Relaxed structures: I41/amd Sn(100) on Pmn21 WTe2(001)

6 cells of Sn(100) on 5 of WTe2(001), with [001] along [2-10]; the film is strained by +1.5% and −3.0% in the plane and +0.6% along its normal. The learned potential PET-MAD placed the film on the substrate, for up to three pairs of terminations. DFT then relaxed up to 6 Å on each side of the interface, with the rest of the substrate held and the rest of the film rigid, and the same atoms of each slab alone.

The interface (Sn48Te40W20), relaxed in r2SCAN+rVV10:
108
Lattice="-6.9933 6.2794 0 -10.4899 -6.2794 0 0 0 36" pbc="T T F"
Te -12.23 -4.402 6.501
Te -8.733 -4.402 6.501
Te -12.23 1.878 6.501
Te -8.733 1.878 6.501
Te -5.237 1.878 6.501
Te -13.983 -1.291 7.108
Te -10.486 -1.291 7.108
Te -6.99 -1.291 7.108
Te -3.493 -1.291 7.108
Te -6.99 4.989 7.108
W -10.483 -3.774 8.476
W -6.987 -3.774 8.476
W -10.483 2.506 8.476
W -6.987 2.506 8.476
W -3.49 2.506 8.476
W -15.736 0.273 8.688
W -12.24 0.273 8.688
W -8.743 0.273 8.688
W -5.247 0.273 8.688
W -1.75 0.273 8.688
Te -12.242 -2.216 10.043
Te -8.746 -2.216 10.043
Te -5.249 -2.216 10.043
Te -8.746 4.063 10.043
Te -5.249 4.063 10.043
Te -10.49 -5.384 10.664
Te -13.986 0.895 10.664
Te -10.49 0.895 10.664
Te -6.993 0.895 10.664
Te -3.497 0.895 10.664
Te -13.993 -1.816 13.687
Te -10.487 -1.826 13.716
Te -6.986 -1.816 13.682
Te -3.502 -1.819 13.688
Te -6.99 4.469 13.675
Te -8.733 -4.889 14.293
Te -12.237 1.366 14.294
Te -8.74 1.367 14.291
Te -5.25 1.372 14.301
Te -1.755 1.379 14.321
W -8.732 3.852 15.649
W -12.27 -2.415 15.682
W -8.703 -2.417 15.68
W -5.251 -2.435 15.665
W -5.257 3.856 15.662
W -6.97 6.094 15.849
W -13.995 -0.182 15.851
W -10.475 -0.183 15.861
W -6.993 -0.181 15.855
W -3.517 -0.195 15.862
Te -10.477 -3.982 17.197
Te -6.975 -3.991 17.238
Te -10.486 2.292 17.218
Te -7.01 2.296 17.221
Te -3.523 2.295 17.214
Te -15.733 -0.798 17.825
Te -12.246 -0.769 17.822
Te -8.733 -0.775 17.834
Te -5.251 -0.807 17.831
Te -1.737 -0.81 17.806
Sn -10.177 -3.911 20.392
Sn -3.986 2.308 20.498
Sn -8.367 2.317 20.621
Sn -12.74 2.28 20.654
Sn -7.969 -1.969 21.085
Sn -12.411 -1.91 21.137
Sn -3.654 -1.898 21.123
Sn -6.136 0.309 21.116
Sn -10.432 0.236 21.169
Sn -14.925 0.339 21.202
Sn -1.704 0.285 21.15
Sn -6.22 4.32 21.161
Sn -9.175 -4.783 23.748
Sn -6.678 -3.145 23.702
Sn -7.469 1.503 23.672
Sn -4.966 3.138 23.729
Sn -11.44 -2.78 23.805
Sn -9.033 -1.024 23.779
Sn -13.801 -0.686 23.829
Sn -5.097 -0.634 23.789
Sn -11.421 1.115 23.797
Sn -2.695 1.137 23.809
Sn -9.723 3.526 23.786
Sn -7.334 5.313 23.814
Sn -9.871 -4.202 26.705
Sn -12.203 -2.108 26.705
Sn -8.343 -1.62 26.709
Sn -14.534 -0.015 26.705
Sn -5.792 -0.015 26.705
Sn -10.674 0.473 26.709
Sn -1.932 0.473 26.709
Sn -8.123 2.078 26.705
Sn -13.005 2.566 26.709
Sn -4.263 2.566 26.709
Sn -10.454 4.171 26.705
Sn -6.595 4.659 26.709
Sn -9.247 -4.735 29.591
Sn -6.637 -3.201 29.601
Sn -11.578 -2.642 29.591
Sn -8.968 -1.108 29.601
Sn -13.909 -0.549 29.591
Sn -5.168 -0.549 29.591
Sn -11.299 0.985 29.601
Sn -2.557 0.985 29.601
Sn -7.499 1.544 29.591
Sn -4.888 3.078 29.601
Sn -9.83 3.637 29.591
Sn -7.219 5.172 29.601

The strained slab of I41/amd Sn(100) alone (Sn48), relaxed in r2SCAN+rVV10:
48
Lattice="-6.9933 6.2794 0 -10.4899 -6.2794 0 0 0 22.4" pbc="T T F"
Sn -10.161 -3.884 6.975
Sn -8.032 -1.882 6.981
Sn -12.493 -1.791 6.976
Sn -3.762 -1.783 6.981
Sn -10.363 0.212 6.979
Sn -1.634 0.221 6.977
Sn -14.823 0.302 6.973
Sn -6.093 0.31 6.981
Sn -12.694 2.305 6.983
Sn -3.965 2.314 6.978
Sn -8.424 2.404 6.983
Sn -6.296 4.407 6.978
Sn -9.158 -4.785 9.685
Sn -6.707 -3.076 9.693
Sn -11.489 -2.692 9.687
Sn -9.038 -0.983 9.691
Sn -13.82 -0.598 9.685
Sn -5.078 -0.598 9.688
Sn -11.368 1.109 9.691
Sn -2.629 1.112 9.691
Sn -7.409 1.495 9.69
Sn -4.96 3.206 9.691
Sn -9.741 3.588 9.69
Sn -7.292 5.299 9.691
Sn -9.865 -4.171 12.647
Sn -12.196 -2.078 12.647
Sn -14.527 0.015 12.647
Sn -5.786 0.015 12.647
Sn -8.117 2.109 12.647
Sn -10.448 4.202 12.647
Sn -8.336 -1.589 12.65
Sn -10.668 0.504 12.65
Sn -1.926 0.504 12.65
Sn -12.999 2.597 12.65
Sn -4.257 2.597 12.65
Sn -6.588 4.69 12.65
Sn -9.241 -4.705 15.533
Sn -6.63 -3.17 15.543
Sn -11.572 -2.611 15.533
Sn -8.961 -1.077 15.543
Sn -13.903 -0.518 15.533
Sn -5.161 -0.518 15.533
Sn -11.292 1.016 15.543
Sn -2.551 1.016 15.543
Sn -7.492 1.575 15.533
Sn -4.882 3.109 15.543
Sn -9.823 3.668 15.533
Sn -7.213 5.202 15.543
